Relaxed structures: P63/mmc Ti2GaC(0001) on Fm-3m TiC(100)

8 cells of Ti2GaC(0001) on 7 of TiC(100), with [11-20] along [011]; the film is strained by +0.9% and −0.2% in the plane and +0.0% along its normal. The learned potential PET-MAD placed the film on the substrate, for up to three pairs of terminations. DFT then relaxed up to 6 Å on each side of the interface, with the rest of the substrate held and the rest of the film rigid, and the same atoms of each slab alone.

The interface (58 C, 16 Ga and 74 Ti atoms), relaxed in r2SCAN+rVV10:
148
Lattice="3.0589 0 0 0 21.4123 0 0 0 38.4" pbc="T T F"
C 3.058 0 7.177
C 3.058 3.059 7.177
C 3.058 6.118 7.177
C 3.058 9.177 7.177
C 3.058 12.236 7.177
C 3.058 15.294 7.177
C 3.058 18.353 7.177
Ti 1.528 1.53 7.278
Ti 1.528 4.589 7.278
Ti 1.528 7.648 7.278
Ti 1.528 10.707 7.278
Ti 1.528 13.766 7.278
Ti 1.528 16.825 7.278
Ti 1.528 19.884 7.278
Ti 3.058 0.002 9.367
C 1.528 1.529 9.35
Ti 3.058 3.061 9.367
C 1.528 4.588 9.35
Ti 3.058 6.12 9.367
C 1.528 7.647 9.35
Ti 3.058 9.178 9.367
C 1.528 10.706 9.35
Ti 3.058 12.237 9.367
C 1.528 13.764 9.35
Ti 3.058 15.296 9.367
C 1.528 16.823 9.35
Ti 3.058 18.355 9.367
C 1.528 19.882 9.35
C 3.059 -0.001 11.504
Ti 1.528 1.532 11.511
C 3.059 3.058 11.504
Ti 1.528 4.591 11.511
C 3.059 6.117 11.504
Ti 1.528 7.649 11.511
C 3.059 9.176 11.504
Ti 1.528 10.708 11.511
C 3.059 12.235 11.504
Ti 1.528 13.767 11.511
C 3.059 15.294 11.504
Ti 1.528 16.826 11.511
C 3.059 18.353 11.504
Ti 1.528 19.885 11.511
Ti 3.058 6.112 13.638
Ti 3.058 9.188 13.63
Ti 3.058 12.226 13.635
Ti 3.058 15.301 13.638
C 1.529 1.522 13.722
Ti 3.058 3.065 13.659
C 1.529 4.589 13.673
C 1.529 7.652 13.67
C 1.529 10.706 13.661
C 1.529 13.762 13.67
C 1.529 16.825 13.676
Ti 3.058 18.353 13.668
C 1.529 19.893 13.725
Ti 3.058 21.409 13.665
Ti 1.529 7.666 15.721
Ti 1.529 13.743 15.731
Ti 1.529 1.53 15.799
Ti 1.529 4.622 15.787
C 3.058 6.162 15.819
C 3.058 9.172 15.83
Ti 1.529 10.706 15.771
C 3.058 12.238 15.828
C 3.058 15.254 15.817
Ti 1.529 16.794 15.787
Ti 1.529 19.884 15.825
C 3.058 3.063 15.871
C 3.058 18.349 15.877
C 3.058 0.004 15.981
Ti 3.058 3.219 17.884
Ti 3.058 6.168 17.862
Ti 3.058 9.234 17.868
Ti 3.058 12.186 17.865
Ti 3.058 15.237 17.855
Ti 3.058 18.202 17.896
C 1.529 4.674 18.007
C 1.529 10.704 18
C 1.529 16.736 18.019
Ti 0 21.404 18.095
C 1.529 13.744 18.377
C 1.529 7.643 18.451
C 1.529 19.838 18.583
C 1.529 1.588 18.681
Ti 1.529 5.26 20.194
Ti 0 7.944 20.237
Ti 1.529 10.665 20.178
Ti 0 13.547 20.234
Ti 1.529 16.151 20.165
Ti 0 2.429 20.308
Ti 0 19.054 20.317
Ti 1.529 0.032 20.395
C 0 11.648 21.302
C 0 17.074 21.327
C 1.53 3.507 21.406
C 0 6.191 21.377
C 1.529 8.895 21.403
C 1.53 14.361 21.424
C 0 0.877 21.597
C 1.53 19.697 21.582
Ti 0 4.431 22.51
Ti 1.529 7.103 22.527
Ti 0 9.821 22.5
Ti 1.53 12.515 22.49
Ti 0 15.248 22.522
Ti 1.53 17.872 22.532
Ti 1.53 1.808 22.654
Ti 0 20.549 22.688
Ga 1.529 0.028 24.739
Ga 0 2.704 24.739
Ga 1.529 5.381 24.739
Ga 0 8.057 24.739
Ga 1.529 10.734 24.739
Ga 0 13.41 24.739
Ga 1.529 16.087 24.739
Ga 0 18.763 24.739
Ti 1.531 1.807 26.894
Ti 0.001 4.484 26.894
Ti 1.531 7.16 26.894
Ti 0.001 9.837 26.894
Ti 1.531 12.513 26.894
Ti 0.001 15.19 26.894
Ti 1.531 17.866 26.894
Ti 0.001 20.543 26.894
C 0.002 0.913 28.033
C 1.531 3.589 28.033
C 0.002 6.266 28.033
C 1.531 8.943 28.033
C 0.002 11.619 28.033
C 1.531 14.296 28.033
C 0.002 16.972 28.033
C 1.531 19.649 28.033
Ti 1.532 0.02 29.185
Ti 0.002 2.697 29.185
Ti 1.532 5.374 29.185
Ti 0.002 8.05 29.185
Ti 1.532 10.727 29.185
Ti 0.002 13.403 29.185
Ti 1.532 16.08 29.185
Ti 0.002 18.756 29.185
Ga 1.534 1.803 31.308
Ga 0.004 4.479 31.308
Ga 1.534 7.156 31.308
Ga 0.004 9.832 31.308
Ga 1.534 12.509 31.308
Ga 0.004 15.185 31.308
Ga 1.534 17.862 31.308
Ga 0.004 20.538 31.308

The strained slab of P63/mmc Ti2GaC(0001) alone (16 C, 16 Ga and 32 Ti atoms), relaxed in r2SCAN+rVV10:
64
Lattice="3.0589 0 0 0 21.4123 0 0 0 25.6" pbc="T T F"
Ti 1.529 0.018 7.296
Ti 3.058 2.695 7.295
Ti 1.529 5.371 7.296
Ti 3.058 8.048 7.296
Ti 1.529 10.725 7.296
Ti 3.058 13.401 7.296
Ti 1.529 16.078 7.296
Ti 3.058 18.754 7.296
C 3.058 0.91 8.401
C 1.529 3.587 8.401
C 3.058 6.263 8.401
C 1.529 8.94 8.401
C 3.058 11.616 8.401
C 1.529 14.293 8.4
C 3.058 16.969 8.401
C 1.529 19.646 8.4
Ti 1.529 1.803 9.567
Ti 3.058 4.48 9.567
Ti 1.529 7.156 9.567
Ti 3.058 9.833 9.567
Ti 1.529 12.51 9.567
Ti 3.058 15.186 9.567
Ti 1.529 17.863 9.567
Ti 3.058 20.539 9.567
Ga 1.528 0.024 11.736
Ga 3.057 2.7 11.736
Ga 1.528 5.377 11.736
Ga 3.057 8.053 11.736
Ga 1.528 10.73 11.736
Ga 3.057 13.406 11.736
Ga 1.528 16.083 11.736
Ga 3.057 18.759 11.736
Ti 1.529 1.803 13.891
Ti 0 4.48 13.891
Ti 1.529 7.156 13.891
Ti 0 9.833 13.891
Ti 1.529 12.509 13.891
Ti 0 15.186 13.891
Ti 1.529 17.862 13.891
Ti 0 20.539 13.891
C 0 0.909 15.03
C 1.529 3.586 15.03
C 0 6.262 15.03
C 1.529 8.939 15.03
C 0 11.615 15.03
C 1.529 14.292 15.03
C 0 16.968 15.03
C 1.529 19.645 15.03
Ti 1.53 0.017 16.182
Ti 0.001 2.693 16.182
Ti 1.53 5.37 16.182
Ti 0.001 8.046 16.182
Ti 1.53 10.723 16.182
Ti 0.001 13.399 16.182
Ti 1.53 16.076 16.182
Ti 0.001 18.752 16.182
Ga 1.532 1.799 18.305
Ga 0.002 4.475 18.305
Ga 1.532 7.152 18.305
Ga 0.002 9.828 18.305
Ga 1.532 12.505 18.305
Ga 0.002 15.181 18.305
Ga 1.532 17.858 18.305
Ga 0.002 20.535 18.305
